Relaxed structures from a DFT study of these cases:
- Al on Zn's site with added H near the interface of amorphous Al2O3 on amorphous InGaZn4O7
- Al on Zn's site near the interface of amorphous Al2O3 on amorphous InGaZn4O7

They can include metastable forms and reference structures, such as a clean host or a free molecule. Learned potentials proposed many of the starting structures, and made any amorphous part.

A periodic cell (Al53Ga11In11O155Zn43, charge +1), relaxed in HSE06:
273
Lattice="11 0 0 0 11 0 0 0 25.5228" pbc="T T T"
O 2.189 0.313 0.01
Al 3.628 1.345 0.025
Zn 3.586 4.364 0.052
Zn 0.565 1.344 0.16
O 5.526 3.875 0.173
Zn 2.341 6.891 0.227
O 8.57 7.778 0.192
Al 10.704 4.6 0.317
Zn 10.542 7.911 0.42
Zn 5.095 8.649 0.361
Ga 6.656 0.515 0.493
O 7.009 9.745 0.586
In 7.587 5.852 0.655
O 3.199 8.81 0.754
Zn 8.628 2.34 1.394
O 3.015 5.615 1.432
O 6.014 7.216 1.426
O 3.967 1.88 1.685
O 10.44 1.582 1.815
O 6.877 1.38 2.108
O 7.771 4.005 2.07
O 10.883 4.497 2.1
O 0.819 7.626 2.115
In 7.721 8.469 2.128
In 5.728 3.213 2.274
Zn 4.473 6.534 2.387
Zn 1.355 5.747 2.534
O 8.659 6.618 2.581
Zn 2.337 8.882 2.558
Zn 10.648 10.921 2.758
Ga 3.052 0.974 3.007
O 9.492 9.384 2.997
O 1.661 10.699 3.021
Zn 0.34 2.829 3.148
O 4.9 4.894 3.338
Zn 10.453 7.698 3.539
O 3.778 7.928 3.625
In 8.927 4.853 3.651
O 6.919 9.562 3.695
O 4.395 0.016 3.826
Zn 6.337 0.622 3.825
O 2.189 2.443 3.813
O 5.517 2.515 4.4
O 1.945 5.496 4.44
Zn 5.2 9.011 4.48
In 3.429 3.9 4.63
Ga 8.63 9.996 4.648
O 10.218 3.451 4.674
O 10.259 0.191 4.784
Zn 5.76 5.79 4.879
O 0.925 8.441 4.853
Zn 1.059 10.403 5.009
O 9.94 6.357 5.053
Zn 2.585 7.324 5.061
O 7.568 5.048 5.3
O 7.616 0.377 5.41
Zn 4.292 0.662 5.643
O 6.383 7.442 5.624
In 0.377 4.865 5.744
O 8.979 8.686 5.905
Zn 9.414 1.51 5.98
Ga 8.17 6.889 5.958
O 4.631 4.683 6.085
O 2.449 0.153 6.198
In 6.463 3.258 6.182
O 4.775 9.758 6.289
In 10.844 8.035 6.616
O 1.788 3.568 6.655
O 3.149 7.857 6.855
Zn 6.531 10.815 6.937
O 5.355 1.472 7.047
Zn 1.528 1.634 7.028
O 8.2 2.467 7.137
Al 2.911 9.637 7.228
Zn 5.433 8.17 7.292
O 0.56 6.211 7.413
O 10.718 1.416 7.603
O 1.043 9.431 7.572
O 8.698 6.896 7.784
Zn 4.674 5.094 7.989
O 6.249 4.029 8.192
Zn 2.319 6.826 8.261
O 6.666 9.598 8.427
Ga 1.963 3.819 8.514
O 5.574 6.737 8.548
Zn 4.211 1.137 8.598
Zn 9.732 2.848 8.559
O 3.627 10.255 8.734
Zn 0.148 10.788 8.651
Zn 7.001 2.368 8.806
Zn 7.306 5.626 8.849
O 2.54 2.095 8.876
Zn 10.229 5.737 8.957
O 3.091 5.119 9.087
In 8.304 8.532 9.157
O 0.38 4.003 9.392
O 8.784 4.459 9.351
O 9.543 10.116 9.622
O 5.681 1.343 9.924
O 2.438 7.665 9.93
O 8.558 2.033 10.06
Zn 5.762 10.265 10.189
O 10.49 7.114 10.286
O 1.177 10.962 10.302
O 7.537 7.101 10.425
Zn 5.524 7.267 10.404
In 2.838 9.598 10.633
Ga 8.644 0.365 10.789
In 2.152 1.69 11
Ga 8.425 3.671 11.113
Ga 1.119 7.239 11.103
Zn 3.473 5.108 11.235
O 4.777 8.877 11.192
O 6.601 3.875 11.342
O 7.302 10.308 11.328
Ga 5.403 2.453 11.382
O 3.71 3.176 11.43
Zn 0.4 4.399 11.372
Zn 10.8 9.94 11.435
O 3.546 0.302 11.741
Zn 8.997 6.951 11.732
O 9.599 4.928 11.848
O 4.951 6.151 11.948
O 0.731 2.664 12.147
O 1.717 5.737 12.07
O 1.236 8.802 12.052
O 9.83 0.431 12.156
O 9.457 8.651 12.643
Zn 6.472 5.288 12.781
O 8.467 2.62 12.874
Zn 4.745 7.869 12.973
O 5.651 1.605 13.103
Ga 10.201 1.981 13.128
Zn 7.805 9.583 13.05
Al 4.134 0.515 13.371
O 8.005 6.238 13.606
Zn 0.058 8.565 13.713
Zn 9.677 5.286 13.805
O 3.028 7.53 13.882
Al 2.033 6.062 14.048
Ga 7.127 2.403 14.108
Zn 4.322 3.233 14.105
O 6.361 8.338 14.088
O 3.183 1.654 14.194
Zn 1.569 2.7 14.155
O 2.746 4.42 14.24
O 0.246 6.658 14.243
O 6.192 4.048 14.333
O 4.244 9.983 14.315
O 0.206 1.244 14.419
O 10.538 3.727 14.396
O 7.232 10.646 14.604
O 1.261 9.633 14.845
Al 2.874 8.919 14.946
Al 7.571 7.314 14.972
Al 5.806 9.769 15.247
Al 0.381 0.002 15.563
O 7.809 1.887 15.764
O 9.04 7.831 15.838
Al 8.142 0.181 15.986
O 4.356 5.672 16.017
O 1.847 6.004 15.997
O 9.727 10.419 15.959
Al 10.768 3.77 16.114
Al 5.909 4.771 16.055
Al 0.214 6.7 16.068
O 4.589 3.221 16.156
Al 2.975 4.426 16.156
O 6.807 6.374 16.219
O 1.502 3.253 16.262
O 5.338 0.159 16.549
O 10.118 5.417 16.588
O 3.195 8.413 16.589
O 6.371 8.897 16.69
O 7.407 4.157 16.974
Al 9.738 8.959 16.967
O 0.917 0.544 17.063
Al 4.85 1.772 17.123
O 0.339 8.186 17.065
O 9.854 2.878 17.25
Al 3.516 6.482 17.407
Al 1.624 2.001 17.54
Al 7.97 2.535 17.525
Al 8.565 5.358 17.546
O 7.743 0.011 17.726
Al 6.425 7.451 17.785
Al 1.932 8.648 17.826
O 3.292 1.531 17.947
O 3.079 4.719 17.938
Al 6.091 10.237 17.968
O 6.174 2.342 18.208
O 5.026 6.561 18.437
O 7.788 6.593 18.555
O 2.422 7.191 18.621
O 9.492 9.433 18.666
O 2.217 10.03 18.837
O 1.098 2.942 18.93
O 8.795 1.899 19.089
Al 10.202 3.073 19.107
O 9.176 4.577 19.103
O 5.996 8.818 19.072
Al 8.948 0.139 19.237
Al 3.332 0.33 19.245
O 5.094 0.127 19.311
Al 2.514 4.182 19.489
Al 5.745 3.106 19.719
O 3.95 3.113 20.115
O 6.456 4.698 20.055
O 1.145 5.292 20.071
Al 8.183 5.63 20.148
Al 5.196 5.938 20.08
Al 10.008 8.511 20.064
O 0.734 8.408 20.153
O 10.68 0.252 20.263
Al 2.034 6.957 20.328
Al 1.185 10.143 20.418
O 9.324 7.008 20.464
O 3.579 5.583 20.643
Al 5.057 8.646 20.564
O 7.764 10.812 20.556
Al 6.111 0.346 20.838
O 2.456 0.416 20.784
O 10.539 3.03 20.947
O 3.326 8.338 20.967
O 5.915 2.067 21.14
O 5.862 7.161 21.195
Al 0.573 4.366 21.422
O 9.521 9.193 21.647
Al 10.754 1.427 21.666
O 5.311 9.993 21.654
Al 4.28 2.633 21.848
O 8.373 5.556 22.023
O 2.185 3.779 22.057
O 1.842 6.64 22.133
Al 9.023 7.306 22.185
Al 8.411 10.496 22.226
O 0.956 10.078 22.357
O 9.245 1.133 22.526
Al 3.291 5.342 22.507
Al 2.36 0.322 22.569
Al 2.983 8.08 22.728
O 3.968 1.154 22.773
O 4.721 4.082 22.827
O 1.079 1.616 22.934
O 6.848 0.33 23.003
O 10.789 4.83 22.959
O 7.639 7.931 23.024
Al 5.98 7.223 23.085
O 4.215 6.84 23.168
Al 8.959 4.596 23.338
O 10.431 7.502 23.27
O 7.565 3.389 23.407
Al 10.619 9.316 23.362
Al 5.082 10.576 23.376
Al 7.91 1.668 23.544
O 3.267 9.857 23.482
Al 0.807 6.369 23.629
Al 1.652 3.27 23.763
O 8.969 9.954 23.893
Al 6.05 4.221 24.008
O 2.302 5.111 24.103
O 5.768 8.88 24.09
O 6.532 5.885 24.229
O 1.929 7.889 24.187
Al 7.71 8.898 24.557
O 3.008 2.732 24.764
Al 2.121 9.572 24.991
O 5.058 0.416 25.082
O 0.393 3.172 25.081
O 9.085 4.76 25.123
O 0.302 9.553 25.077
O 8.027 1.488 25.272
O 0.371 6.166 25.412

A periodic cell (Al53Ga11In11O155Zn43, charge +1), relaxed in HSE06:
273
Lattice="11 0 0 0 11 0 0 0 25.5228" pbc="T T T"
O 2.183 0.31 -0.002
Al 3.623 1.343 0.025
Zn 3.582 4.367 0.05
Zn 0.563 1.346 0.139
O 5.524 3.877 0.168
O 8.569 7.763 0.181
Al 10.699 4.598 0.33
Zn 2.318 6.902 0.253
Zn 10.54 7.908 0.425
Zn 5.101 8.639 0.358
Ga 6.65 0.504 0.494
O 7.008 9.735 0.57
In 7.579 5.839 0.652
O 3.206 8.812 0.751
Zn 8.616 2.326 1.39
O 3.007 5.611 1.431
O 6.015 7.207 1.431
O 3.956 1.877 1.684
O 10.437 1.58 1.795
O 6.868 1.369 2.104
O 7.773 4.003 2.058
O 10.879 4.492 2.116
O 0.844 7.618 2.128
In 7.74 8.461 2.106
In 5.729 3.207 2.263
Zn 4.465 6.53 2.386
Zn 1.363 5.734 2.556
O 8.672 6.613 2.588
Zn 2.367 8.883 2.555
Zn 10.658 10.909 2.708
Ga 3.051 0.978 3.018
O 9.52 9.373 2.954
O 1.664 10.687 3.012
Zn 0.326 2.806 3.145
O 4.875 4.882 3.318
Zn 10.452 7.685 3.537
In 8.928 4.834 3.646
O 3.785 7.923 3.638
O 6.947 9.589 3.64
Zn 6.293 0.643 3.848
O 2.168 2.431 3.822
O 4.364 0.034 3.863
O 5.549 2.545 4.366
O 1.956 5.489 4.46
Zn 5.307 8.91 4.457
In 3.435 3.869 4.625
Ga 8.635 10.018 4.593
O 10.265 0.197 4.74
O 10.203 3.412 4.684
Zn 5.76 5.721 4.852
O 0.883 8.416 4.906
Zn 1.026 10.37 4.961
O 9.944 6.324 5.058
Zn 2.569 7.35 5.068
O 7.576 5.014 5.298
O 7.66 0.423 5.365
O 6.351 7.375 5.585
Zn 4.234 0.443 5.737
In 0.384 4.831 5.739
O 8.925 8.667 5.82
Zn 9.405 1.543 5.928
Ga 8.131 6.87 5.916
O 4.621 4.652 6.087
In 6.437 3.214 6.185
O 5.09 9.738 6.202
O 2.357 0.018 6.273
In 10.734 7.955 6.623
O 1.78 3.526 6.659
O 3.085 7.946 6.88
Zn 6.624 10.825 6.923
O 5.318 1.443 7.028
Zn 1.514 1.602 7.045
O 8.17 2.431 7.155
Zn 5.369 8.203 7.299
O 0.565 6.163 7.417
Al 2.564 9.584 7.414
O 10.689 1.418 7.594
O 8.734 6.931 7.742
O 0.81 9.351 7.714
Zn 4.678 5.089 7.98
O 6.25 4.029 8.196
Zn 2.308 6.787 8.257
Zn 9.697 2.843 8.549
Ga 1.962 3.798 8.514
O 5.567 6.757 8.519
O 6.698 9.661 8.495
Zn 4.201 1.092 8.587
O 3.537 10.231 8.724
Zn 0.02 10.838 8.71
Zn 6.975 2.35 8.815
Zn 7.304 5.626 8.84
O 2.535 2.073 8.875
Zn 10.252 5.713 8.969
O 3.091 5.108 9.075
In 8.308 8.528 9.142
O 8.785 4.468 9.34
O 0.387 3.981 9.41
O 9.48 10.129 9.715
O 5.651 1.342 9.927
O 2.42 7.679 9.908
O 8.544 2.042 10.076
Zn 5.797 10.272 10.232
O 10.475 7.109 10.283
O 1.153 10.969 10.306
O 7.529 7.097 10.406
Zn 5.513 7.269 10.387
In 2.828 9.601 10.671
Ga 8.607 0.4 10.873
In 2.134 1.692 10.999
Ga 8.415 3.678 11.114
Ga 1.108 7.244 11.09
Zn 3.466 5.105 11.245
O 4.773 8.878 11.188
O 6.589 3.879 11.34
Ga 5.388 2.456 11.385
O 3.694 3.177 11.428
Zn 0.398 4.397 11.384
Zn 10.781 9.95 11.453
O 7.235 10.426 11.469
Zn 8.985 6.953 11.727
O 3.525 0.306 11.76
O 9.591 4.929 11.847
O 4.946 6.159 11.938
O 1.224 8.801 12.049
O 1.712 5.747 12.065
O 9.842 0.451 12.196
O 0.736 2.671 12.172
O 9.445 8.651 12.646
Zn 6.46 5.289 12.783
O 8.454 2.623 12.877
Zn 4.746 7.871 12.975
O 5.631 1.627 13.116
Zn 7.805 9.576 13.095
Ga 10.197 2.008 13.162
Al 4.129 0.518 13.385
O 7.994 6.246 13.602
Zn 0.049 8.564 13.717
Zn 9.665 5.296 13.805
O 3.023 7.534 13.879
Al 2.028 6.065 14.049
Ga 7.12 2.41 14.116
Zn 4.322 3.23 14.118
O 6.35 8.336 14.102
O 3.184 1.648 14.227
Zn 1.578 2.695 14.162
O 2.745 4.422 14.238
O 0.238 6.658 14.242
O 6.19 4.058 14.341
O 4.239 9.982 14.32
O 0.203 1.264 14.45
O 10.514 3.731 14.398
O 7.22 10.646 14.631
O 1.254 9.637 14.842
Al 2.867 8.921 14.949
Al 7.563 7.313 14.979
Al 5.794 9.77 15.264
Al 0.377 0.004 15.573
O 7.805 1.891 15.771
O 9.037 7.832 15.836
Al 8.139 0.186 15.999
O 4.351 5.677 16.02
O 1.839 6.004 15.993
O 9.723 10.421 15.965
Al 10.759 3.768 16.115
Al 5.904 4.772 16.065
Al 0.207 6.699 16.069
O 4.589 3.226 16.165
Al 2.969 4.431 16.159
O 6.808 6.372 16.229
O 1.496 3.256 16.263
O 5.327 0.157 16.561
O 10.111 5.417 16.589
O 3.188 8.414 16.591
O 6.365 8.896 16.702
O 7.401 4.157 16.982
Al 9.733 8.959 16.969
O 0.917 0.538 17.074
Al 4.844 1.774 17.131
O 0.335 8.186 17.065
O 9.85 2.875 17.254
Al 3.515 6.484 17.414
Al 1.619 2.001 17.542
Al 7.965 2.537 17.533
Al 8.559 5.359 17.55
O 7.737 0.013 17.734
Al 6.423 7.453 17.796
Al 1.927 8.65 17.831
O 3.072 4.722 17.939
O 3.287 1.534 17.952
Al 6.085 10.238 17.979
O 6.171 2.34 18.214
O 5.025 6.558 18.442
O 7.786 6.594 18.563
O 2.418 7.192 18.623
O 9.487 9.431 18.668
O 2.218 10.029 18.843
O 1.093 2.943 18.932
O 8.791 1.898 19.095
Al 10.199 3.072 19.11
O 9.173 4.575 19.104
O 5.991 8.817 19.08
Al 8.944 0.138 19.242
O 5.089 0.129 19.32
Al 3.328 0.333 19.252
Al 2.511 4.183 19.492
Al 5.742 3.103 19.726
O 3.946 3.111 20.115
O 6.454 4.695 20.059
O 1.142 5.292 20.072
Al 5.193 5.934 20.084
Al 10.005 8.507 20.065
Al 8.182 5.627 20.152
O 0.731 8.408 20.152
O 10.676 0.25 20.266
Al 2.03 6.956 20.331
Al 1.181 10.143 20.422
O 9.328 7.002 20.466
O 3.574 5.58 20.643
Al 5.05 8.643 20.569
O 7.759 10.808 20.559
Al 6.108 0.344 20.85
O 2.447 0.419 20.789
O 10.536 3.028 20.95
O 3.32 8.334 20.971
O 5.909 2.066 21.147
O 5.857 7.158 21.196
Al 0.57 4.364 21.423
O 9.52 9.189 21.648
Al 10.749 1.425 21.67
O 5.303 9.99 21.657
Al 4.271 2.631 21.85
O 8.373 5.551 22.026
O 2.184 3.773 22.055
O 1.838 6.637 22.136
Al 9.025 7.301 22.187
Al 8.41 10.491 22.226
O 0.951 10.077 22.362
O 9.24 1.13 22.527
Al 3.287 5.339 22.507
Al 2.354 0.321 22.575
Al 2.98 8.073 22.733
O 3.962 1.151 22.776
O 4.716 4.08 22.825
O 1.071 1.616 22.941
O 6.843 0.324 22.999
O 10.789 4.825 22.962
O 7.636 7.928 23.018
Al 5.977 7.219 23.083
O 4.212 6.834 23.168
Al 8.959 4.591 23.34
O 10.43 7.497 23.273
O 7.562 3.386 23.406
Al 10.617 9.311 23.365
Al 5.075 10.569 23.378
Al 7.902 1.664 23.541
O 3.262 9.851 23.481
Al 0.808 6.363 23.635
Al 1.649 3.274 23.765
O 8.968 9.949 23.893
Al 6.047 4.218 24.003
O 2.294 5.107 24.1
O 5.762 8.872 24.084
O 6.531 5.882 24.224
O 1.928 7.883 24.193
Al 7.707 8.891 24.549
O 3.006 2.731 24.763
Al 2.121 9.568 24.99
O 5.052 0.409 25.082
O 0.394 3.179 25.086
O 9.084 4.754 25.125
O 0.3 9.546 25.082
O 8.018 1.479 25.267
O 0.364 6.163 25.42

A periodic cell (Al53Ga11In11O155Zn43, net moment 1 μB), relaxed in HSE06:
273
Lattice="11 0 0 0 11 0 0 0 25.5228" pbc="T T T"
Al 3.612 1.344 0.015
Zn 3.557 4.383 0.045
Zn 0.549 1.344 0.178
O 5.498 3.873 0.166
O 8.548 7.766 0.185
Al 10.683 4.584 0.328
Zn 2.242 6.953 0.345
Zn 10.504 7.897 0.424
Zn 5.075 8.631 0.37
Ga 6.631 0.501 0.501
O 6.994 9.733 0.59
In 7.564 5.828 0.67
O 3.183 8.834 0.768
Zn 8.604 2.319 1.408
O 2.993 5.61 1.436
O 5.99 7.207 1.424
O 3.95 1.863 1.675
O 10.415 1.558 1.808
O 6.85 1.369 2.11
O 7.739 3.984 2.066
O 10.866 4.472 2.108
O 0.842 7.6 2.098
In 7.709 8.448 2.139
In 5.695 3.202 2.284
Zn 4.46 6.511 2.4
O 8.63 6.583 2.548
Zn 1.35 5.696 2.574
Zn 2.345 8.882 2.596
Zn 10.642 10.901 2.76
Ga 3.048 0.967 3.016
O 9.496 9.351 3.002
O 1.655 10.692 3.01
Zn 0.32 2.798 3.164
O 4.883 4.876 3.354
Zn 10.48 7.687 3.542
In 8.908 4.831 3.649
O 3.78 7.916 3.635
O 6.927 9.554 3.703
Zn 6.342 0.607 3.831
O 2.17 2.425 3.816
O 4.395 10.996 3.818
O 5.481 2.487 4.427
O 1.933 5.488 4.466
Zn 5.194 9.017 4.484
O 10.184 3.407 4.692
In 3.41 3.88 4.678
Ga 8.64 9.99 4.663
O 10.263 0.181 4.778
O 0.945 8.449 4.843
Zn 5.753 5.793 4.882
O 9.928 6.358 5.029
Zn 1.075 10.419 5.011
Zn 2.593 7.306 5.08
O 7.559 5.042 5.301
O 7.623 0.381 5.406
Zn 4.312 0.706 5.628
O 6.387 7.447 5.624
In 0.352 4.85 5.765
Zn 9.434 1.567 5.935
O 8.984 8.694 5.942
Ga 8.177 6.886 5.953
O 4.643 4.69 6.103
O 2.473 0.169 6.192
In 6.464 3.266 6.192
O 4.777 9.774 6.295
In 10.872 8.059 6.615
O 1.819 3.571 6.66
O 3.17 7.863 6.867
Zn 6.543 10.819 6.937
Zn 1.536 1.642 7.017
O 5.376 1.475 7.071
O 8.202 2.466 7.142
Al 2.946 9.654 7.22
Zn 5.432 8.164 7.285
O 0.563 6.231 7.423
O 10.727 1.425 7.595
O 1.075 9.45 7.576
O 8.674 6.862 7.785
Zn 4.675 5.096 8.002
O 6.248 4.024 8.218
Zn 2.324 6.834 8.268
O 6.671 9.603 8.434
Zn 9.725 2.855 8.543
Ga 1.969 3.822 8.521
Zn 4.212 1.145 8.599
O 5.571 6.742 8.557
Zn 0.147 10.799 8.641
O 3.644 10.259 8.745
Zn 6.996 2.346 8.798
Zn 7.306 5.621 8.843
O 2.549 2.103 8.903
Zn 10.234 5.738 8.944
O 3.096 5.12 9.114
In 8.314 8.521 9.118
O 0.388 4.005 9.405
O 8.79 4.462 9.364
O 9.544 10.109 9.633
O 5.675 1.343 9.94
O 2.45 7.662 9.946
O 8.56 2.032 10.064
Zn 5.769 10.261 10.182
O 10.497 7.103 10.295
O 1.175 10.961 10.302
O 7.541 7.119 10.428
Zn 5.531 7.275 10.408
In 2.84 9.604 10.63
Ga 8.641 0.364 10.791
In 2.147 1.694 11.003
Ga 8.426 3.672 11.108
Ga 1.124 7.235 11.109
Zn 3.475 5.111 11.223
O 4.777 8.883 11.203
Ga 5.405 2.452 11.392
O 6.604 3.871 11.364
Zn 0.396 4.402 11.372
Zn 10.795 9.929 11.415
O 7.281 10.348 11.359
O 3.714 3.18 11.485
Zn 8.999 6.954 11.722
O 3.527 0.303 11.761
O 9.595 4.927 11.861
O 4.95 6.154 11.954
O 1.718 5.738 12.089
O 1.229 8.8 12.058
O 9.834 0.422 12.158
O 0.728 2.665 12.162
O 9.447 8.645 12.656
Zn 6.472 5.291 12.782
O 8.467 2.615 12.888
Zn 4.736 7.87 12.969
O 5.64 1.606 13.123
Ga 10.197 1.97 13.125
Zn 7.798 9.582 13.052
Al 4.12 0.519 13.385
O 7.998 6.236 13.62
Zn 0.055 8.568 13.71
Zn 9.672 5.29 13.807
O 3.023 7.53 13.893
Al 2.028 6.061 14.046
Ga 7.12 2.404 14.113
Zn 4.309 3.236 14.081
O 6.348 8.336 14.096
O 3.17 1.652 14.221
Zn 1.557 2.703 14.157
O 6.185 4.049 14.339
O 2.737 4.42 14.254
O 0.245 6.664 14.26
O 4.234 9.985 14.326
O 0.187 1.253 14.438
O 10.543 3.741 14.406
O 7.226 10.638 14.616
O 1.253 9.638 14.852
Al 7.558 7.313 14.977
Al 2.866 8.921 14.952
Al 5.796 9.765 15.251
Al 0.372 0.005 15.571
O 7.798 1.883 15.775
O 9.015 7.836 15.854
Al 8.132 0.177 15.994
O 4.349 5.669 16.026
O 1.849 6.005 16.015
O 9.72 10.421 15.971
Al 10.763 3.774 16.122
Al 5.9 4.767 16.055
Al 0.217 6.697 16.079
O 4.58 3.219 16.156
Al 2.974 4.416 16.162
O 6.798 6.371 16.227
O 1.495 3.252 16.273
O 5.328 0.158 16.556
O 10.114 5.422 16.604
O 3.183 8.416 16.596
O 6.344 8.892 16.698
O 7.399 4.157 16.977
Al 9.727 8.958 16.973
O 0.908 0.542 17.073
Al 4.839 1.771 17.123
O 0.33 8.187 17.07
O 9.845 2.881 17.254
Al 3.496 6.475 17.409
Al 1.617 2 17.548
Al 7.96 2.537 17.526
Al 8.553 5.362 17.549
O 7.731 10.997 17.732
Al 6.408 7.447 17.79
Al 1.922 8.648 17.833
O 3.07 4.71 17.947
O 3.284 1.526 17.952
Al 6.075 10.233 17.975
O 6.165 2.338 18.209
O 5.008 6.559 18.441
O 7.771 6.59 18.564
O 2.406 7.188 18.625
O 9.483 9.427 18.673
O 2.209 10.028 18.845
O 1.086 2.938 18.939
O 8.784 1.891 19.086
Al 10.19 3.07 19.109
O 9.16 4.573 19.106
O 5.983 8.813 19.079
Al 8.934 0.132 19.241
O 5.084 0.124 19.322
Al 3.324 0.329 19.255
Al 2.505 4.181 19.503
Al 5.733 3.095 19.723
O 3.939 3.101 20.116
O 6.441 4.689 20.055
O 1.128 5.292 20.073
Al 5.181 5.929 20.08
Al 9.997 8.505 20.071
Al 8.168 5.626 20.154
O 0.723 8.406 20.156
O 10.667 0.248 20.267
Al 2.021 6.954 20.334
Al 1.172 10.14 20.427
O 9.314 7.001 20.468
O 3.562 5.571 20.639
Al 5.043 8.634 20.569
O 7.753 10.804 20.56
O 2.443 0.41 20.792
Al 6.101 0.336 20.857
O 10.518 3.026 20.946
O 3.314 8.325 20.973
O 5.903 2.06 21.144
O 5.852 7.149 21.192
Al 0.555 4.361 21.422
Al 10.737 1.424 21.67
O 9.512 9.187 21.651
O 5.297 9.979 21.658
Al 4.264 2.623 21.851
O 2.171 3.767 22.041
O 8.36 5.548 22.024
O 1.831 6.637 22.137
Al 9.015 7.295 22.192
Al 8.399 10.487 22.231
O 0.94 10.073 22.364
O 9.229 1.126 22.529
Al 3.275 5.33 22.507
Al 2.342 0.316 22.581
Al 2.975 8.061 22.742
O 3.954 1.143 22.772
O 4.707 4.074 22.82
O 1.062 1.616 22.925
O 6.832 0.32 22.992
O 10.772 4.82 22.957
O 7.625 7.929 23.019
Al 5.971 7.21 23.087
O 4.208 6.821 23.16
Al 8.942 4.588 23.344
O 10.427 7.491 23.27
O 7.546 3.379 23.403
Al 10.606 9.305 23.37
Al 5.064 10.557 23.381
Al 7.89 1.659 23.548
O 3.253 9.839 23.477
Al 0.811 6.356 23.646
Al 1.636 3.268 23.761
O 8.954 9.944 23.896
Al 6.031 4.213 24.01
O 2.273 5.091 24.086
O 5.75 8.866 24.094
O 6.528 5.873 24.22
O 1.932 7.865 24.21
Al 7.691 8.889 24.562
O 3 2.735 24.753
Al 2.108 9.565 24.992
O 5.04 0.406 25.075
O 0.38 3.166 25.079
O 9.067 4.744 25.124
O 0.288 9.53 25.079
O 7.999 1.476 25.272
O 0.341 6.152 25.415
O 2.167 0.317 25.483
